Relaxed crystal structures

Ba2SiTe2S2 (P21/m), relaxed in r2SCAN+rVV10:
{"group": "P2_1/m", "cell": {"a": 7.223, "b": 6.99, "c": 9.173, "beta": 108.55}, "sites": [["Ba", "2e", 0.2069, 0.25, 0.0474], ["Ba", "2e", 0.2251, 0.25, 0.5578], ["Si", "2e", 0.7971, 0.25, 0.2035], ["Te", "2e", 0.6079, 0.25, 0.3906], ["Te", "2e", 0.6268, 0.25, 0.9188], ["S", "4f", 0.0148, 0.5082, 0.7459]]}

SiS2 (I-42d), relaxed in r2SCAN+rVV10:
{"group": "I-42d", "cell": {"a": 5.462, "c": 8.726}, "sites": [["Si", "4a", 0, 0, 0], ["S", "8d", 0.2248, 0.25, 0.125]]}

SiS2 (Ibam), relaxed in r2SCAN+rVV10:
{"group": "Ibam", "cell": {"a": 9.543, "b": 5.537, "c": 5.524}, "sites": [["Si", "4a", 0, 0, 0.25], ["S", "8j", 0.1185, 0.211, 0]]}

SiS2 (Fdd2), relaxed in r2SCAN+rVV10:
{"group": "Fdd2", "cell": {"a": 11.337, "b": 21.847, "c": 6.858}, "sites": [["Si", "8a", 0, 0, 0], ["Si", "16b", 0.1289, 0.1366, -0.0097], ["S", "16b", 0.051, 0.0731, 0.1904], ["S", "16b", 0.1569, -0.0234, -0.1566], ["S", "16b", 0.0631, 0.1285, -0.3014]]}

SiS2 (Pna21), relaxed in r2SCAN+rVV10:
{"group": "Pna2_1", "cell": {"a": 5.859, "b": 7.637, "c": 5.762}, "sites": [["Si", "4a", 0.0713, 0.1246, 0.375], ["S", "4a", 0.0514, 0.1189, 0.003], ["S", "4a", 0.0822, 0.6388, -0.0071]]}

SiS2 (C2/c), relaxed in r2SCAN+rVV10:
{"group": "C2/c", "cell": {"a": 12.072, "b": 7.905, "c": 5.835, "beta": 90.2}, "sites": [["Si", "8f", 0.3083, 0.3854, 0.0883], ["S", "8f", 0.3659, 0.852, 0.4593], ["S", "8f", 0.3699, 0.3904, 0.4321]]}

SiS2 (P21/c), relaxed in r2SCAN:
{"group": "P2_1/c", "cell": {"a": 6.424, "b": 7.975, "c": 5.878, "beta": 103.31}, "sites": [["Si", "4e", 0.1157, 0.1353, 0.111], ["S", "4e", 0.2213, 0.6027, 0.5124], ["S", "4e", 0.2405, 0.1464, 0.4813]]}
